Relaxed structures: P63mc AlN(10-10) on I-42d MgSiAs2(100)

4 cells of AlN(10-10) on 1 of MgSiAs2(100), with [1-21-3] along [010]; the film is strained by +4.5% and −2.3% in the plane and −0.3% along its normal. The learned potential PET-MAD placed the film on the substrate, for up to three pairs of terminations. DFT then relaxed up to 6 Å on each side of the interface, with the rest of the substrate held and the rest of the film rigid, and the same atoms of each slab alone.

The interface (56 Al, 32 As, 16 Mg, 56 N and 16 Si atoms), relaxed in r2SCAN+rVV10:
176
Lattice="5.9008 0 0 0 10.6697 0 0 0 56" pbc="T T F"
Si 5.177 6.379 7.173
As 2.056 1.557 8.656
As 5.108 4.639 8.665
Mg 0.408 10.383 8.773
As 0.957 6.448 8.883
As 4.189 9.03 8.957
Si 2.952 0.053 10.208
Mg 0.185 2.61 10.205
Mg 3.007 5.276 10.205
Si 5.774 7.956 10.395
As 1.447 9.343 11.512
As 4.251 1.348 11.732
As 4.557 6.618 11.847
As 1.49 4.01 11.968
Mg 0 0 13.242
Si 2.95 2.667 13.242
Si 0 5.335 13.242
Mg 2.95 8.002 13.242
As 4.426 4.001 14.504
As 1.688 1.334 14.717
As 1.262 6.669 14.717
As 4.426 9.336 14.93
Si 2.95 0 16.192
Mg 0 2.667 16.192
Mg 2.95 5.335 16.192
Si 0 8.002 16.192
As 1.475 9.336 17.455
As 4.213 1.334 17.667
As 4.638 6.669 17.667
As 1.475 4.001 17.88
Mg 0 0 19.143
Si 2.95 2.667 19.143
Si 0 5.335 19.143
Mg 2.95 8.002 19.143
As 4.426 4.001 20.405
As 1.688 1.334 20.618
As 1.262 6.669 20.618
As 4.426 9.336 20.831
Si 2.95 0 22.093
Mg 0 2.667 22.093
Mg 2.95 5.335 22.093
Si 0 8.002 22.093
As 1.475 9.336 23.355
As 4.213 1.334 23.568
As 4.638 6.669 23.568
As 1.475 4.001 23.781
Mg 0 0 25.043
Si 2.95 2.667 25.043
Si 0 5.335 25.043
Mg 2.95 8.002 25.043
As 4.412 3.994 26.284
As 1.34 6.684 26.459
As 1.815 1.215 26.608
As 4.479 9.109 26.724
Mg 5.765 2.486 27.865
Mg 3.142 5.489 28.008
Si 0.126 7.919 28.041
Si 3.197 10.524 28.107
As 0.967 4.507 28.996
As 1.427 9.417 29.348
As 5.228 6.209 29.564
As 3.837 2.573 30.056
Mg 5.01 10.647 30.075
Si 1.901 3.646 30.858
Al 5.488 6.717 32.032
Al 1.197 9.355 31.97
N 5.497 10.368 32.045
Al 2.819 1.401 32.124
N 1.192 2.471 32.07
Al 4.204 3.916 32.141
N 2.492 4.833 32.093
N 3.965 7.679 32.13
Al 2.658 6.657 32.814
N 1.015 7.662 32.826
Al 5.725 1.336 32.904
N 5.465 5.014 32.949
Al 4.183 9.314 32.881
N 2.53 10.37 32.852
N 4.1 2.318 33.118
Al 1.172 4.042 33.167
N 0.358 1.006 34.707
Al 4.851 5.353 34.736
N 3.199 6.321 34.685
Al 0.469 7.999 34.666
N 4.734 9.019 34.709
Al 1.984 10.652 34.701
Al 3.452 2.649 34.818
N 1.796 3.659 34.837
N 3.274 0.977 35.65
N 0.283 6.349 35.611
Al 3.434 7.986 35.59
N 1.779 8.996 35.597
Al 4.937 10.652 35.608
Al 0.474 2.639 35.658
N 4.75 3.688 35.658
Al 1.939 5.351 35.657
Al 2.694 1.324 37.412
N 1.047 2.333 37.406
Al 4.169 3.991 37.412
N 2.522 5 37.406
Al 5.644 6.659 37.412
N 3.998 7.668 37.406
Al 1.219 9.326 37.412
N 5.473 10.335 37.406
Al 5.645 1.324 38.309
N 3.997 2.333 38.315
Al 1.219 3.991 38.309
N 5.472 5.001 38.315
Al 2.695 6.659 38.309
N 1.047 7.668 38.315
Al 4.17 9.326 38.309
N 2.522 10.335 38.315
N 0.31 0.999 40.085
Al 3.432 2.658 40.091
N 1.785 3.667 40.085
Al 4.907 5.325 40.091
N 3.26 6.334 40.085
Al 0.481 7.992 40.091
N 4.735 9.001 40.085
Al 1.956 10.66 40.091
N 3.259 0.999 40.993
Al 0.482 2.657 40.988
N 4.735 3.667 40.993
Al 1.957 5.325 40.988
N 0.309 6.334 40.993
Al 3.432 7.992 40.988
N 1.784 9.002 40.993
Al 4.907 10.66 40.988
Al 2.694 1.324 42.77
N 1.047 2.333 42.764
Al 4.169 3.991 42.77
N 2.522 5 42.764
Al 5.644 6.659 42.77
N 3.998 7.668 42.764
Al 1.219 9.326 42.77
N 5.473 10.335 42.764
Al 5.645 1.324 43.667
N 3.997 2.333 43.672
Al 1.219 3.991 43.667
N 5.472 5.001 43.672
Al 2.695 6.659 43.667
N 1.047 7.668 43.672
Al 4.17 9.326 43.667
N 2.522 10.335 43.672
N 0.315 0.996 45.449
N 1.79 3.663 45.449
N 3.266 6.331 45.449
N 4.741 8.998 45.449
Al 3.443 2.649 45.454
Al 4.918 5.317 45.454
Al 0.492 7.984 45.454
Al 1.968 10.651 45.454
N 3.261 0.997 46.337
Al 0.467 2.665 46.302
N 4.736 3.665 46.337
Al 1.942 5.333 46.302
N 0.311 6.332 46.337
Al 3.418 8 46.302
N 1.786 8.999 46.337
Al 4.893 10.668 46.302
Al 2.728 1.303 48.202
N 1.079 2.322 48.15
Al 4.203 3.971 48.202
N 2.554 4.99 48.15
Al 5.678 6.638 48.202
N 4.029 7.657 48.15
Al 1.252 9.305 48.202
N 5.504 10.325 48.15
Al 5.529 1.392 48.767
Al 1.104 4.06 48.767
Al 2.579 6.727 48.767
Al 4.054 9.395 48.767
N 4.037 2.312 48.951
N 5.512 4.979 48.951
N 1.087 7.647 48.951
N 2.562 10.314 48.951

The strained slab of P63mc AlN(10-10) alone (56 Al and 56 N atoms), relaxed in r2SCAN+rVV10:
112
Lattice="5.9008 0 0 0 10.6697 0 0 0 30.24" pbc="T T F"
N 0.861 2.103 6.693
N 2.336 4.771 6.693
N 3.811 7.438 6.693
N 5.286 10.106 6.693
Al 3.795 0.355 6.886
Al 5.27 3.022 6.885
Al 0.845 5.689 6.885
Al 2.32 8.357 6.885
Al 0.694 0.447 7.444
Al 2.169 3.115 7.444
Al 3.645 5.782 7.444
Al 5.12 8.449 7.444
N 3.818 2.092 7.508
N 5.293 4.76 7.508
N 0.868 7.427 7.508
N 2.343 10.094 7.508
N 0.161 0.749 9.312
Al 4.427 1.751 9.345
N 1.636 3.416 9.313
Al 0.002 4.418 9.345
N 3.112 6.084 9.313
Al 1.477 7.085 9.345
N 4.587 8.752 9.313
Al 2.952 9.753 9.345
N 3.109 0.749 10.209
Al 1.453 1.766 10.195
N 4.584 3.417 10.209
Al 2.928 4.433 10.195
N 0.158 6.084 10.209
Al 4.404 7.101 10.195
N 1.634 8.751 10.209
Al 5.879 9.768 10.195
Al 3.679 0.423 11.992
N 0.9 2.082 11.986
Al 5.154 3.091 11.992
N 2.375 4.749 11.986
Al 0.728 5.758 11.992
N 3.85 7.417 11.986
Al 2.204 8.425 11.992
N 5.326 10.084 11.986
Al 0.728 0.423 12.889
N 3.851 2.081 12.894
Al 2.203 3.091 12.889
N 5.326 4.749 12.894
Al 3.678 5.758 12.889
N 0.901 7.416 12.894
Al 5.154 8.426 12.889
N 2.376 10.084 12.894
N 0.162 0.748 14.665
Al 4.416 1.757 14.671
N 1.638 3.415 14.665
Al 5.892 4.424 14.671
N 3.113 6.083 14.665
Al 1.466 7.092 14.671
N 4.588 8.75 14.665
Al 2.941 9.759 14.671
N 3.113 0.748 15.573
Al 1.466 1.757 15.568
N 4.589 3.415 15.573
Al 2.941 4.425 15.568
N 0.163 6.083 15.573
Al 4.416 7.092 15.568
N 1.638 8.75 15.573
Al 5.891 9.759 15.568
Al 3.679 0.423 17.349
N 0.9 2.082 17.343
Al 5.154 3.091 17.349
N 2.375 4.749 17.343
Al 0.728 5.758 17.349
N 3.85 7.417 17.343
Al 2.204 8.425 17.349
N 5.326 10.084 17.343
Al 0.728 0.423 18.246
Al 2.203 3.091 18.246
Al 3.678 5.758 18.246
Al 5.154 8.426 18.246
N 3.851 2.081 18.252
N 5.326 4.749 18.252
N 0.901 7.416 18.252
N 2.376 10.084 18.252
N 0.157 0.751 20.029
Al 4.405 1.765 20.034
N 1.632 3.419 20.029
Al 5.88 4.433 20.034
N 3.107 6.086 20.029
Al 1.455 7.1 20.034
N 4.582 8.753 20.029
Al 2.93 9.768 20.034
N 3.112 0.75 20.917
Al 1.48 1.749 20.882
N 4.587 3.417 20.917
Al 2.955 4.417 20.882
N 0.161 6.085 20.917
Al 4.43 7.084 20.882
N 1.637 8.752 20.917
Al 0.005 9.751 20.882
N 0.868 2.092 22.73
N 2.344 4.76 22.73
N 3.819 7.427 22.73
N 5.294 10.095 22.73
Al 3.645 0.444 22.782
Al 5.121 3.111 22.782
Al 0.695 5.779 22.782
Al 2.17 8.446 22.782
Al 0.844 0.355 23.347
Al 2.319 3.022 23.347
Al 3.794 5.69 23.347
Al 5.269 8.357 23.347
N 3.811 2.103 23.531
N 5.286 4.77 23.531
N 0.86 7.437 23.531
N 2.336 10.105 23.531

The interface (56 Al, 32 As, 16 Mg, 56 N and 16 Si atoms), relaxed in r2SCAN+rVV10:
176
Lattice="5.9008 0 0 0 10.6697 0 0 0 56" pbc="T T F"
As 1.778 7.578 7.206
As 3.775 9.164 7.46
Si 2.552 0.045 8.829
Si 5.88 8.213 8.773
Mg 2.563 5.86 8.966
Mg 0.601 1.802 9.147
As 4.123 1.326 10.118
As 4.724 6.591 10.115
As 1.255 9.426 10.338
As 1.462 3.968 10.403
Si 2.983 2.676 11.691
Si 5.893 5.321 11.709
Mg 2.996 7.977 11.694
Mg 5.717 0.164 11.86
As 4.426 4.001 12.983
As 1.688 1.334 13.196
As 1.262 6.669 13.196
As 4.426 9.336 13.409
Si 2.95 0 14.671
Mg 0 2.667 14.671
Mg 2.95 5.335 14.671
Si 0 8.002 14.671
As 1.475 9.336 15.934
As 4.213 1.334 16.146
As 4.638 6.669 16.146
As 1.475 4.001 16.359
Mg 0 0 17.622
Si 2.95 2.667 17.622
Si 0 5.335 17.622
Mg 2.95 8.002 17.622
As 4.426 4.001 18.884
As 1.688 1.334 19.097
As 1.262 6.669 19.097
As 4.426 9.336 19.309
Si 2.95 0 20.572
Mg 0 2.667 20.572
Mg 2.95 5.335 20.572
Si 0 8.002 20.572
As 1.475 9.336 21.834
As 4.213 1.334 22.047
As 4.638 6.669 22.047
As 1.475 4.001 22.26
Mg 0 0 23.522
Si 2.95 2.667 23.522
Si 0 5.335 23.522
Mg 2.95 8.002 23.522
As 4.426 4.001 24.785
As 1.688 1.334 24.998
As 1.262 6.669 24.998
As 4.435 9.29 25.177
Mg 3.303 5.759 26.365
Si 2.913 10.546 26.448
Mg 5.884 2.632 26.456
Si 0.055 8.074 26.486
As 1.661 4.263 27.638
As 1.596 9.16 27.843
As 4.283 1.093 27.895
As 4.735 7.021 28.201
Si 2.979 2.79 28.839
Si 0.364 5.524 29.215
Mg 5.754 10.267 29.606
As 4.707 3.918 29.872
As 1.86 1.343 30.324
Mg 3.124 5.945 30.262
N 5.24 10.127 31.755
Al 3.625 0.452 31.909
Al 0.751 5.7 31.913
N 3.748 7.351 31.883
N 0.967 2.065 31.978
Al 5.239 3.077 32
N 2.356 4.82 32.015
Al 2.267 8.347 32.16
Al 5.083 8.438 32.628
Al 0.655 0.379 32.767
N 3.89 2.085 32.834
Al 2.265 3.149 32.789
N 0.817 7.424 32.755
N 2.334 10.056 32.819
N 5.343 4.759 32.877
Al 3.682 5.735 32.883
N 4.584 8.747 34.517
N 0.155 0.728 34.572
Al 4.421 1.751 34.608
N 1.656 3.399 34.599
Al 0.021 4.416 34.623
N 3.095 6.095 34.636
Al 1.432 7.075 34.595
Al 2.942 9.755 34.609
N 3.112 0.737 35.497
Al 1.46 1.745 35.477
N 4.598 3.409 35.506
Al 2.945 4.417 35.501
N 0.149 6.084 35.508
Al 4.408 7.108 35.482
N 1.629 8.737 35.488
Al 5.875 9.745 35.468
Al 3.677 0.416 37.274
N 0.899 2.074 37.268
Al 5.153 3.083 37.274
N 2.374 4.742 37.268
Al 0.727 5.751 37.274
N 3.849 7.409 37.268
Al 2.202 8.418 37.274
N 5.324 10.076 37.268
Al 0.727 0.416 38.171
N 3.85 2.074 38.176
Al 2.202 3.083 38.171
N 5.325 4.741 38.176
Al 3.677 5.751 38.171
N 0.899 7.409 38.176
Al 5.152 8.418 38.171
N 2.374 10.076 38.176
N 0.161 0.741 39.947
N 1.636 3.408 39.947
N 3.111 6.075 39.947
N 4.587 8.743 39.947
Al 4.415 1.75 39.952
Al 5.89 4.417 39.952
Al 1.465 7.084 39.952
Al 2.94 9.752 39.952
Al 1.464 1.75 40.849
Al 2.939 4.417 40.849
Al 4.415 7.085 40.849
Al 5.89 9.752 40.849
N 3.112 0.74 40.855
N 4.587 3.408 40.855
N 0.162 6.075 40.855
N 1.637 8.742 40.855
Al 3.677 0.416 42.631
N 0.899 2.074 42.625
Al 5.153 3.083 42.631
N 2.374 4.742 42.625
Al 0.727 5.751 42.631
N 3.849 7.409 42.625
Al 2.202 8.418 42.631
N 5.324 10.076 42.625
Al 0.727 0.416 43.528
N 3.85 2.074 43.533
Al 2.202 3.083 43.528
N 5.325 4.741 43.533
Al 3.677 5.751 43.528
N 0.899 7.409 43.533
Al 5.152 8.418 43.528
N 2.374 10.076 43.533
N 0.155 0.744 45.311
Al 4.404 1.758 45.316
N 1.631 3.411 45.311
Al 5.879 4.425 45.316
N 3.106 6.079 45.311
Al 1.453 7.093 45.316
N 4.581 8.746 45.311
Al 2.929 9.76 45.316
N 3.11 0.742 46.199
Al 1.479 1.742 46.163
N 4.586 3.41 46.199
Al 2.954 4.409 46.163
N 0.16 6.077 46.199
Al 4.429 7.077 46.163
N 1.635 8.745 46.199
Al 0.003 9.744 46.163
N 0.867 2.085 48.011
N 2.342 4.752 48.011
N 3.817 7.42 48.011
N 5.293 10.087 48.011
Al 3.644 0.437 48.064
Al 5.119 3.104 48.064
Al 0.694 5.771 48.064
Al 2.169 8.439 48.064
Al 0.842 0.347 48.628
Al 2.317 3.015 48.628
Al 3.792 5.682 48.628
Al 5.268 8.35 48.628
N 3.809 2.095 48.813
N 5.285 4.762 48.813
N 0.859 7.43 48.813
N 2.334 10.097 48.813
